Relaxed surfaces of NiPt2Ag2 (I4/mmm)

Miller indices refer to the conventional cell with roughly a = 2.8 Å, c = 19.5 Å. A slab's termination, or an adsorbate's site, needn't be the most stable one. Unless it was free, the lattice is the bulk crystal's, which may come from another functional.

A (001) slab (4 Ag, 2 Ni and 4 Pt atoms), relaxed in RPBE:
10
Lattice="2.8306 0 0 0 2.8306 0 0 0 32.0706" pbc="T T F"
Ag 0 0 7.251
Pt 1.415 1.415 9.367
Ni 0 0 11.072
Pt 1.415 1.415 12.77
Ag 0 0 14.919
Ag 1.415 1.415 17.151
Pt 0 0 19.301
Ni 1.415 1.415 20.999
Pt 0 0 22.703
Ag 1.415 1.415 24.819

A (001) slab with O added as an adsorbate (20 Ag, 10 Ni, 1 O and 20 Pt atoms, net moment 0.3 μB), relaxed in RPBE with the first 25 atoms held:
51
Lattice="2.8306 5.6612 0 -5.6612 2.8306 0 0 0 32.0706" pbc="T T F"
Ag 0 0 6.001
Ag -2.831 2.831 6.001
Ag 0 2.831 6.001
Ag -2.831 5.661 6.001
Ag 0 5.661 6.001
Pt -1.415 1.415 8.117
Pt -4.246 4.246 8.117
Pt -1.415 4.246 8.117
Pt 1.415 4.246 8.117
Pt -1.415 7.076 8.117
Ni 0 0 9.822
Ni -2.831 2.831 9.822
Ni 0 2.831 9.822
Ni -2.831 5.661 9.822
Ni 0 5.661 9.822
Pt -1.415 1.415 11.52
Pt -4.246 4.246 11.52
Pt -1.415 4.246 11.52
Pt 1.415 4.246 11.52
Pt -1.415 7.076 11.52
Ag 0 0 13.669
Ag -2.831 2.831 13.669
Ag 0 2.831 13.669
Ag -2.831 5.661 13.669
Ag 0 5.661 13.669
Ag -1.415 1.415 15.905
Ag -4.245 4.245 15.91
Ag -1.415 4.247 15.91
Ag 1.415 4.245 15.91
Ag -1.417 7.077 15.91
Pt -2.827 2.83 18.06
Pt -0.001 2.827 18.06
Pt -2.831 5.661 18.063
Pt 0.001 5.665 18.06
Pt 2.827 5.662 18.06
Ni -1.415 1.415 19.775
Ni -4.259 4.236 19.76
Ni -1.406 4.233 19.76
Ni 1.406 4.259 19.76
Ni -1.402 7.086 19.76
Pt -2.831 5.661 21.386
Pt -5.65 2.837 21.489
Pt -2.841 2.824 21.489
Pt -0.007 2.841 21.489
Pt 0.007 5.65 21.489
Ag -1.415 1.415 23.578
Ag -4.257 4.244 23.631
Ag -1.414 4.235 23.631
Ag 1.414 4.257 23.631
Ag -1.404 7.078 23.631
O -2.831 5.661 24.723

A (001) slab with O2H added as an adsorbate (20 Ag, 1 H, 10 Ni, 2 O and 20 Pt atoms), relaxed in RPBE with the first 25 atoms held:
53
Lattice="2.8306 5.6612 0 -5.6612 2.8306 0 0 0 32.0706" pbc="T T F"
Ag 0 0 6.001
Ag -2.831 2.831 6.001
Ag 0 2.831 6.001
Ag -2.831 5.661 6.001
Ag 0 5.661 6.001
Pt -1.415 1.415 8.117
Pt -4.246 4.246 8.117
Pt -1.415 4.246 8.117
Pt 1.415 4.246 8.117
Pt -1.415 7.076 8.117
Ni 0 0 9.822
Ni -2.831 2.831 9.822
Ni 0 2.831 9.822
Ni -2.831 5.661 9.822
Ni 0 5.661 9.822
Pt -1.415 1.415 11.52
Pt -4.246 4.246 11.52
Pt -1.415 4.246 11.52
Pt 1.415 4.246 11.52
Pt -1.415 7.076 11.52
Ag 0 0 13.669
Ag -2.831 2.831 13.669
Ag 0 2.831 13.669
Ag -2.831 5.661 13.669
Ag 0 5.661 13.669
Ag -1.416 1.415 15.91
Ag -4.247 4.246 15.911
Ag -1.416 4.246 15.907
Ag 1.415 4.245 15.91
Ag -1.415 7.077 15.91
Pt -2.833 2.832 18.061
Pt -0.004 2.828 18.062
Pt -2.83 5.662 18.06
Pt 0.001 5.658 18.06
Pt 2.83 5.66 18.066
Ni -1.425 1.421 19.762
Ni -1.416 4.248 19.77
Ni 1.404 4.239 19.763
Ni -4.238 4.252 19.761
Ni -1.409 7.064 19.763
Pt -2.83 8.49 21.426
Pt -2.838 2.828 21.474
Pt 0.002 2.824 21.473
Pt -2.836 5.664 21.479
Pt 0.004 5.665 21.483
Ag -1.42 1.44 23.6
Ag -1.412 4.242 23.57
Ag 1.392 4.236 23.603
Ag -4.219 4.261 23.609
Ag -1.402 7.044 23.611
O -5.573 2.827 25.062
O -5.32 2.826 26.532
H 2.257 5.647 26.87

A (001) slab with O2H added as an adsorbate (20 Ag, 1 H, 10 Ni, 2 O and 20 Pt atoms), relaxed in RPBE with the first 25 atoms held:
53
Lattice="2.8306 5.6612 0 -5.6612 2.8306 0 0 0 32.0706" pbc="T T F"
Ag 0 0 6.001
Ag -2.831 2.831 6.001
Ag 0 2.831 6.001
Ag -2.831 5.661 6.001
Ag 0 5.661 6.001
Pt -1.415 1.415 8.117
Pt -4.246 4.246 8.117
Pt -1.415 4.246 8.117
Pt 1.415 4.246 8.117
Pt -1.415 7.076 8.117
Ni 0 0 9.822
Ni -2.831 2.831 9.822
Ni 0 2.831 9.822
Ni -2.831 5.661 9.822
Ni 0 5.661 9.822
Pt -1.415 1.415 11.52
Pt -4.246 4.246 11.52
Pt -1.415 4.246 11.52
Pt 1.415 4.246 11.52
Pt -1.415 7.076 11.52
Ag 0 0 13.669
Ag -2.831 2.831 13.669
Ag 0 2.831 13.669
Ag -2.831 5.661 13.669
Ag 0 5.661 13.669
Ag -1.416 1.415 15.908
Ag -4.246 4.246 15.91
Ag -1.415 4.246 15.911
Ag 1.414 4.246 15.911
Ag -1.416 7.077 15.906
Pt -0.001 0.001 18.059
Pt -2.83 2.829 18.061
Pt -0.001 2.829 18.063
Pt -2.83 5.663 18.062
Pt -0.003 5.662 18.064
Ni -1.424 1.411 19.768
Ni -4.247 4.235 19.759
Ni -1.418 4.245 19.761
Ni 1.42 4.253 19.761
Ni -1.414 7.083 19.767
Pt 0.008 2.826 21.444
Pt -0.001 0.003 21.484
Pt -2.838 2.843 21.478
Pt 0.002 5.647 21.471
Pt -2.84 5.663 21.453
Ag -1.437 1.424 23.56
Ag -4.246 4.208 23.648
Ag -1.412 4.249 23.574
Ag 1.446 4.29 23.628
Ag -1.403 7.062 23.566
O 1.275 2.87 25.423
O -0.13 2.898 25.93
H -0.005 3.434 26.736
